Relaxed point defects in Ba3Sc4O9 (R-3m)

Each is one defect in a periodic cell, named by the atoms that it adds and removes. Nearby atoms may have rearranged, and its site needn't be the most stable one. Unless it was free, the lattice is the bulk crystal's, which may come from another functional.

One interstitial Cu atom (Ba12CuO36Sc16, charge +1), loosely relaxed in r2SCAN:
65
Lattice="-5.789 -3.3423 7.9385 0 6.6846 7.9385 -5.789 3.3423 -7.9385" pbc="T T T"
Sc -5.855 3.434 -4.048
O -5.91 1.779 -2.648
O -7.171 4.266 -2.566
O -4.328 4.099 -2.543
Ba -2.978 1.734 -2.168
Ba -8.672 1.679 -2.091
Ba -5.768 6.653 -2.135
Sc -5.8 3.356 -1.154
Ba -5.757 -0.001 0.032
O -7.204 2.401 0.019
O -4.328 2.524 -0.009
Ba -8.643 5.035 -0.025
O -5.846 5.013 0.05
O -8.972 -0.046 0.178
Sc -2.892 1.669 1.194
Sc -5.74 6.748 1.194
Sc -8.671 1.75 1.255
Cu -10.365 -0.242 1.644
Ba -5.724 3.399 2.126
O -4.417 0.967 2.563
O -2.823 3.286 2.592
O -4.391 5.856 2.636
O -5.593 8.433 2.603
O -7.463 0.651 2.666
O -1.622 0.765 2.7
O -8.392 3.337 2.651
O -7.189 6.088 2.681
O -10.255 1.295 2.814
Sc -5.806 -0.008 3.735
Sc -2.88 4.989 3.737
Sc -8.629 5.058 3.767
Sc -2.929 1.669 4.149
Sc -8.667 1.723 4.212
Sc -5.78 6.717 4.2
O -5.945 -1.632 5.23
O -4.33 0.657 5.242
O -1.45 5.747 5.221
O -7.113 0.948 5.311
O -8.762 3.45 5.32
O -3.024 3.405 5.27
O -10.047 5.925 5.294
O -4.262 5.91 5.314
O -7.246 5.821 5.364
Ba -5.815 3.388 5.789
Sc -5.768 0.028 6.68
Sc -2.914 5.001 6.679
Sc -8.7 5.029 6.753
O -7.231 -0.851 7.885
O -4.297 -0.759 7.919
Ba -8.676 1.66 7.876
O -5.771 1.69 7.856
O -10.055 4.042 7.9
O -4.283 4.148 7.903
O -7.173 4.23 7.919
O -1.393 4.239 7.887
O -2.929 6.7 7.887
Sc -5.69 3.307 9.075
Ba -5.856 0.035 9.999
Ba -2.844 5.04 10.017
Ba -8.404 4.739 10.103
O -4.364 2.446 10.517
O -7.142 2.496 10.5
O -5.659 4.933 10.508
Sc -5.743 3.316 11.996
Ba -5.984 3.414 15.34

One interstitial Cu atom (Ba12CuO36Sc16, charge +3), relaxed in r2SCAN:
65
Lattice="-5.789 -3.3423 7.9385 0 6.6846 7.9385 -5.789 3.3423 -7.9385" pbc="T T T"
Sc -5.786 3.34 -4.14
O -5.797 1.729 -2.603
O -7.206 4.131 -2.496
O -4.372 4.123 -2.506
Ba -8.692 1.645 -2.125
Ba -2.883 1.647 -2.119
Ba -5.787 6.673 -2.116
Sc -5.788 3.384 -1.178
O -8.687 0.016 -0.035
O -2.878 0.013 -0.032
O -10.071 2.55 -0.005
O -1.503 2.553 -0.005
O -5.783 5.017 0.076
Ba -2.889 5.068 0.076
O -7.034 2.337 0.228
O -4.53 2.333 0.219
Sc -8.738 1.655 1.243
Sc -2.83 1.654 1.243
Sc -5.787 6.831 1.17
Cu -5.782 1.509 1.337
Ba -5.785 3.899 2.39
O -7.099 0.859 2.455
O -4.47 0.864 2.462
O -7.238 6.025 2.596
O -4.339 6.023 2.594
O -5.781 8.378 2.622
O -10.005 0.86 2.723
O -1.565 0.859 2.725
O -8.592 3.281 2.655
O -2.973 3.281 2.655
Sc -5.787 -0.108 3.821
Sc -8.707 5.035 3.755
Sc -2.866 5.036 3.759
Sc -5.789 6.768 4.102
Sc -8.722 1.702 4.252
Sc -2.856 1.703 4.25
O -7.191 0.735 5.197
O -4.385 0.732 5.197
O -7.25 5.761 5.238
O -4.319 5.773 5.241
O -8.743 3.378 5.342
O -2.85 3.379 5.343
O -10.063 5.84 5.278
O -1.508 5.829 5.274
O -5.793 -1.661 5.357
Ba -5.788 3.204 5.799
Sc -5.788 -0.03 6.737
Sc -8.713 4.999 6.697
Sc -2.864 5.001 6.699
Ba -5.792 6.333 7.379
O -5.787 1.648 7.894
O -7.245 4.129 7.894
O -4.33 4.134 7.9
O -10.146 4.226 7.903
O -1.431 4.22 7.901
Ba -2.892 1.725 7.999
Sc -5.787 3.322 9.135
Ba -8.647 5.022 10.012
Ba -2.931 5.021 10.015
Ba -5.785 0.042 10.056
O -7.18 2.474 10.515
O -4.402 2.468 10.516
O -5.785 4.891 10.602
Sc -5.788 3.31 12.078
Ba -5.786 3.343 15.747

One interstitial Cu atom (Ba12CuO36Sc16, charge -1), loosely relaxed in r2SCAN:
65
Lattice="-5.789 -3.3423 7.9385 0 6.6846 7.9385 -5.789 3.3423 -7.9385" pbc="T T T"
Sc -5.858 3.3 -4.206
O -5.881 1.671 -2.647
O -7.274 4.102 -2.645
O -4.508 4.069 -2.645
Ba -2.89 1.632 -2.161
Ba -5.822 6.698 -2.164
Ba -8.706 1.655 -2.136
Sc -5.852 3.301 -1.245
O -4.281 2.46 -0.148
O -5.793 5.079 -0.142
O -7.233 2.5 0.042
Ba -5.797 0.024 0.063
Ba -8.661 4.988 0.075
Sc -8.724 1.643 1.187
Sc -2.836 1.621 1.165
Sc -5.8 6.75 1.167
Ba -5.193 3.671 1.898
O -4.289 0.873 2.541
O -7.183 5.889 2.546
O -7.467 0.659 2.591
O -10.18 0.818 2.602
O -1.538 0.821 2.609
O -8.935 3.241 2.576
O -2.726 3.315 2.626
O -4.284 5.994 2.627
O -5.826 8.283 2.607
Cu -7.026 2.65 3.24
Sc -5.821 0.119 3.735
Sc -8.599 4.932 3.739
Sc -2.809 5.06 3.793
Sc -8.854 1.564 4.227
Sc -2.931 1.676 4.152
Sc -5.801 6.645 4.152
O -5.764 -1.609 5.28
O -4.432 0.828 5.281
O -2.889 3.406 5.3
O -10.058 5.841 5.281
O -7.284 5.77 5.286
O -4.278 5.825 5.302
O -1.461 5.833 5.31
O -7.365 0.663 5.398
O -8.901 3.311 5.392
Ba -5.738 3.364 5.824
Sc -5.798 -0.012 6.688
Sc -8.696 5.005 6.689
Sc -2.9 5.005 6.726
Ba -8.608 1.709 7.721
O -7.194 -0.89 7.926
O -4.343 -0.857 7.88
O -5.796 1.657 7.94
O -10.154 4.231 7.923
O -7.25 4.17 7.936
O -1.439 4.201 7.913
O -8.702 6.687 7.884
O -2.865 6.672 7.913
O -4.297 4.201 7.984
Sc -5.767 3.354 9.145
Ba -5.805 0.008 10.022
Ba -8.684 4.987 10.017
Ba -2.909 5.002 10.063
O -4.333 2.551 10.536
O -5.745 5.004 10.532
O -7.132 2.573 10.588
Sc -5.738 3.37 12.079
Ba -5.778 3.344 15.806

One interstitial Cu atom (Ba12CuO36Sc16, atomic moments summing to 0.6 μB), relaxed in r2SCAN:
65
Lattice="-5.789 -3.3423 7.9385 0 6.6846 7.9385 -5.789 3.3423 -7.9385" pbc="T T T"
Sc -5.861 3.295 -4.198
O -5.879 1.673 -2.638
O -7.269 4.102 -2.636
O -4.515 4.064 -2.618
Ba -2.898 1.626 -2.154
Ba -5.827 6.693 -2.151
Ba -8.699 1.658 -2.138
Sc -5.858 3.297 -1.228
O -4.283 2.479 -0.118
O -5.777 5.067 -0.115
Ba -5.79 0.021 0.051
O -7.236 2.501 0.054
Ba -8.662 4.994 0.058
Sc -8.729 1.643 1.176
Sc -2.838 1.628 1.168
Sc -5.793 6.745 1.169
Ba -5.246 3.643 1.92
O -7.39 0.739 2.606
O -10.149 0.829 2.635
O -1.529 0.828 2.611
O -4.299 0.885 2.56
O -8.86 3.275 2.586
O -2.75 3.318 2.602
O -7.176 5.87 2.561
O -4.291 5.973 2.603
O -5.818 8.284 2.608
Cu -7.097 2.619 3.206
Sc -5.791 0.046 3.741
Sc -8.647 4.993 3.742
Sc -2.815 5.056 3.776
Sc -2.92 1.672 4.152
Sc -5.798 6.654 4.152
Sc -8.893 1.543 4.271
O -5.763 -1.607 5.276
O -4.439 0.83 5.27
O -2.892 3.405 5.283
O -10.058 5.839 5.278
O -7.285 5.759 5.272
O -4.28 5.819 5.285
O -1.463 5.831 5.306
O -7.343 0.699 5.363
O -8.859 3.312 5.356
Ba -5.742 3.363 5.818
Sc -5.797 -0.004 6.694
Sc -8.688 5.003 6.693
Sc -2.902 5.004 6.714
Ba -8.609 1.709 7.767
O -7.197 -0.884 7.917
O -4.345 -0.852 7.892
O -5.796 1.662 7.931
O -10.147 4.226 7.916
O -7.245 4.169 7.927
O -1.445 4.192 7.912
O -8.693 6.682 7.897
O -2.875 6.671 7.912
O -4.315 4.19 7.95
Sc -5.771 3.351 9.136
Ba -5.802 0.007 10.023
Ba -8.681 4.994 10.025
Ba -2.903 5.004 10.044
O -4.343 2.557 10.534
O -5.751 4.995 10.529
O -7.134 2.568 10.577
Sc -5.751 3.363 12.08
Ba -5.786 3.338 15.794

One interstitial Cu atom (Ba12CuO36Sc16, charge +2, atomic moments summing to 0.9 μB), relaxed in r2SCAN:
65
Lattice="-5.789 -3.3423 7.9385 0 6.6846 7.9385 -5.789 3.3423 -7.9385" pbc="T T T"
Sc -5.858 3.409 -4.107
O -5.886 1.776 -2.666
O -4.395 4.151 -2.669
O -7.181 4.253 -2.586
Ba -8.677 1.698 -2.105
Ba -3.011 1.756 -2.149
Ba -5.794 6.707 -2.117
Sc -5.805 3.382 -1.189
O -2.931 0.037 -0.052
Ba -5.758 0.013 0.042
O -7.226 2.49 0.013
O -4.348 2.545 -0.027
O -5.738 5.067 0.004
O -8.865 -0.022 0.155
Sc -8.674 1.727 1.236
Sc -2.906 1.699 1.195
Sc -5.804 6.699 1.234
Ba -5.757 3.367 2.115
O -7.356 0.745 2.64
O -10.18 0.874 2.555
O -4.367 0.962 2.574
O -2.867 3.312 2.584
O -4.362 5.908 2.633
O -5.699 8.413 2.581
O -1.576 0.845 2.664
O -8.596 3.267 2.706
O -7.173 5.976 2.694
Sc -5.765 0.023 3.742
Sc -2.879 4.995 3.744
Sc -8.664 5.035 3.791
Sc -2.915 1.694 4.143
Sc -8.66 1.697 4.213
Sc -5.781 6.694 4.215
O -5.927 -1.603 5.227
O -1.481 5.814 5.235
O -4.344 0.724 5.259
O -7.136 0.941 5.31
O -2.963 3.418 5.277
O -10.056 5.899 5.316
O -4.293 5.878 5.32
O -8.773 3.418 5.411
O -7.265 5.827 5.391
Ba -5.805 3.384 5.805
Sc -5.781 0.052 6.683
Sc -2.924 5.015 6.688
Sc -8.668 5.033 6.766
O -7.261 -0.79 7.889
O -4.329 -0.804 7.905
O -5.74 1.685 7.882
Ba -2.875 1.688 7.853
O -4.308 4.169 7.898
O -1.434 4.204 7.9
Ba -8.653 1.677 7.957
O -7.214 4.196 7.98
O -10.159 4.405 8.118
Sc -5.663 3.291 9.093
Cu -10.299 6.009 9.322
Ba -5.799 -0.023 10.011
Ba -2.849 5.058 10.013
Ba -8.23 4.769 10.267
O -7.104 2.468 10.519
O -4.344 2.469 10.541
O -5.618 4.939 10.524
Sc -5.724 3.316 12.022
Ba -6.066 3.516 15.311
